Relaxed structures: Pm-3m RuAl(100) on R-3m KPrTe2(10-14)

10 cells of RuAl(100) on 2 of KPrTe2(10-14), with [03-1] along [1-210]; the film is strained by +3.2% and −1.8% in the plane and −0.3% along its normal. The learned potential PET-MAD placed the film on the substrate, for up to three pairs of terminations. DFT then relaxed up to 6 Å on each side of the interface, with the rest of the substrate held and the rest of the film rigid, and the same atoms of each slab alone.

The interface (40 Al, 14 K, 14 Pr, 40 Ru and 28 Te atoms), relaxed in r2SCAN+rVV10:
136
Lattice="9.2523 0 0 0 9.7197 0 0 0 46.08" pbc="T T F"
Te 2.319 8.751 6.642
Te 6.945 8.751 6.642
K 0.006 6.1 6.802
K 4.632 6.1 6.802
Pr 0.003 1.121 7.04
Pr 4.63 1.121 7.04
Te 2.314 3.392 6.96
Te 6.94 3.392 6.96
Te -0.001 1.257 10.166
Te 4.625 1.257 10.166
Pr 2.313 3.522 10.193
Pr 6.939 3.522 10.193
K 2.313 8.35 10.181
K 6.939 8.35 10.181
Te 4.622 5.741 10.325
Te 9.248 5.741 10.325
Te 2.313 3.548 13.447
Te 6.939 3.548 13.447
K 0 0.912 13.582
K 4.626 0.912 13.582
Pr 0 5.772 13.582
Pr 4.626 5.772 13.582
Te 2.313 7.997 13.717
Te 6.939 7.997 13.717
Te 0 5.75 16.794
Te 4.626 5.75 16.794
K 2.313 3.114 16.929
K 6.939 3.114 16.929
Pr 2.313 7.974 16.929
Pr 6.939 7.974 16.929
Te 0 0.479 17.064
Te 4.626 0.479 17.064
Te 2.313 7.951 20.141
Te 6.939 7.951 20.141
Pr 0 0.456 20.276
Pr 4.626 0.456 20.276
K 0 5.316 20.276
K 4.626 5.316 20.276
Te 2.313 2.681 20.411
Te 6.939 2.681 20.411
Te 9.204 0.447 23.44
Te 4.652 0.502 23.4
Pr 6.975 2.748 23.553
K 6.865 7.484 23.59
Pr 2.258 2.691 23.688
K 2.386 7.541 23.674
Te -0.001 4.944 23.783
Te 4.606 4.812 23.91
K 4.779 0.427 26.585
K 9.069 9.466 26.653
Te 1.933 2.426 26.93
Te 6.606 7.087 27.024
Pr 0.164 5.405 27.116
Pr 4.336 4.6 27.268
Te 7.388 2.581 27.46
Te 2.832 7.596 27.664
Ru 0.231 1.803 29.154
Ru 4.936 6.647 29.207
Ru 6.472 0.732 29.3
Ru 3.091 2.611 29.31
Ru 2.094 5.544 29.264
Ru 7.851 7.482 29.307
Ru 5.816 3.459 29.384
Ru 8.483 4.345 29.352
Ru 0.938 8.171 29.395
Ru 4.162 9.392 29.424
Al 2.053 0.653 30.653
Al 1.202 3.553 30.74
Al 3.957 4.603 30.71
Al 6.711 5.549 30.739
Al 8.508 9.579 30.713
Al 0.231 6.267 30.831
Al 3.041 7.379 30.82
Al 5.907 8.354 30.835
Al 4.839 1.693 30.896
Al 7.647 2.502 30.878
Ru 1.146 8.409 32.149
Ru 0.278 1.615 32.233
Ru 2.994 2.605 32.245
Ru 5.807 3.615 32.25
Ru 4.879 6.454 32.24
Ru 7.706 7.453 32.239
Ru 3.943 9.389 32.18
Ru 6.696 0.624 32.268
Ru 8.545 4.488 32.272
Ru 2.108 5.459 32.262
Al 2.106 0.608 33.701
Al 4.855 1.615 33.727
Al 7.643 2.557 33.735
Al 1.164 3.549 33.74
Al 3.953 4.523 33.739
Al 6.734 5.536 33.734
Al 0.261 6.477 33.725
Al 3.012 7.461 33.7
Al 5.791 8.4 33.719
Al 8.588 9.393 33.719
Ru 6.725 0.638 35.19
Ru 0.248 1.61 35.19
Ru 3.024 2.582 35.19
Ru 5.8 3.554 35.19
Ru 8.575 4.526 35.19
Ru 2.099 5.498 35.19
Ru 4.874 6.47 35.19
Ru 7.65 7.442 35.19
Ru 1.173 8.414 35.19
Ru 3.949 9.386 35.19
Al 2.099 0.639 36.63
Al 4.875 1.611 36.63
Al 7.651 2.583 36.63
Al 1.174 3.555 36.63
Al 3.95 4.527 36.63
Al 6.725 5.499 36.63
Al 0.249 6.471 36.63
Al 3.024 7.443 36.63
Al 5.8 8.415 36.63
Al 8.576 9.387 36.63
Ru 6.725 0.637 38.189
Ru 0.248 1.609 38.189
Ru 3.024 2.582 38.189
Ru 5.8 3.554 38.189
Ru 8.575 4.525 38.189
Ru 2.099 5.497 38.189
Ru 4.874 6.469 38.189
Ru 7.65 7.441 38.189
Ru 1.173 8.413 38.189
Ru 3.949 9.385 38.189
Al 2.099 0.641 39.44
Al 4.874 1.613 39.44
Al 7.65 2.584 39.44
Al 1.173 3.557 39.44
Al 3.949 4.529 39.44
Al 6.725 5.5 39.44
Al 0.248 6.472 39.44
Al 3.024 7.444 39.44
Al 5.8 8.416 39.44
Al 8.575 9.388 39.44

The strained slab of Pm-3m RuAl(100) alone (40 Al and 40 Ru atoms), relaxed in r2SCAN+rVV10:
80
Lattice="9.2523 0 0 0 9.7197 0 0 0 24" pbc="T T F"
Ru 6.396 0.882 6.956
Ru 0.537 1.465 6.955
Ru 2.696 2.825 6.956
Ru 6.087 3.409 6.956
Ru 8.247 4.77 6.955
Ru 2.388 5.353 6.956
Ru 4.547 6.714 6.956
Ru 7.938 7.297 6.956
Ru 0.845 8.657 6.956
Ru 4.237 9.241 6.956
Al 2.214 0.62 8.447
Al 4.719 1.727 8.447
Al 7.766 2.564 8.447
Al 1.018 3.671 8.447
Al 4.065 4.508 8.447
Al 6.569 5.615 8.447
Al 0.364 6.452 8.447
Al 2.868 7.559 8.447
Al 5.915 8.396 8.447
Al 8.42 9.503 8.447
Ru 6.652 0.718 9.848
Ru 0.281 1.628 9.848
Ru 2.951 2.662 9.848
Ru 5.832 3.572 9.848
Ru 8.502 4.606 9.848
Ru 2.131 5.516 9.848
Ru 4.801 6.55 9.848
Ru 7.683 7.46 9.848
Ru 1.101 8.494 9.848
Ru 3.982 9.404 9.848
Al 2.103 0.673 11.351
Al 4.83 1.674 11.351
Al 7.655 2.617 11.351
Al 1.129 3.618 11.351
Al 3.954 4.561 11.351
Al 6.68 5.562 11.351
Al 0.253 6.505 11.351
Al 2.979 7.506 11.351
Al 5.804 8.448 11.351
Al 8.531 9.45 11.351
Ru 6.705 0.687 12.803
Ru 0.228 1.659 12.803
Ru 3.004 2.631 12.803
Ru 5.779 3.603 12.803
Ru 8.555 4.575 12.803
Ru 2.079 5.547 12.803
Ru 4.854 6.519 12.803
Ru 7.63 7.491 12.803
Ru 1.153 8.463 12.803
Ru 3.929 9.435 12.803
Al 2.079 0.688 14.243
Al 4.855 1.66 14.243
Al 7.63 2.632 14.243
Al 1.154 3.604 14.243
Al 3.929 4.576 14.243
Al 6.705 5.548 14.243
Al 0.229 6.52 14.243
Al 3.004 7.492 14.243
Al 5.78 8.464 14.243
Al 8.556 9.436 14.243
Ru 6.705 0.687 15.802
Ru 0.228 1.659 15.802
Ru 3.004 2.631 15.802
Ru 5.779 3.603 15.802
Ru 8.555 4.575 15.802
Ru 2.078 5.547 15.802
Ru 4.854 6.519 15.802
Ru 7.63 7.491 15.802
Ru 1.153 8.463 15.802
Ru 3.929 9.435 15.802
Al 2.079 0.69 17.052
Al 4.854 1.662 17.052
Al 7.63 2.634 17.052
Al 1.153 3.606 17.052
Al 3.929 4.578 17.052
Al 6.705 5.55 17.052
Al 0.228 6.522 17.052
Al 3.004 7.494 17.052
Al 5.779 8.466 17.052
Al 8.555 9.438 17.052
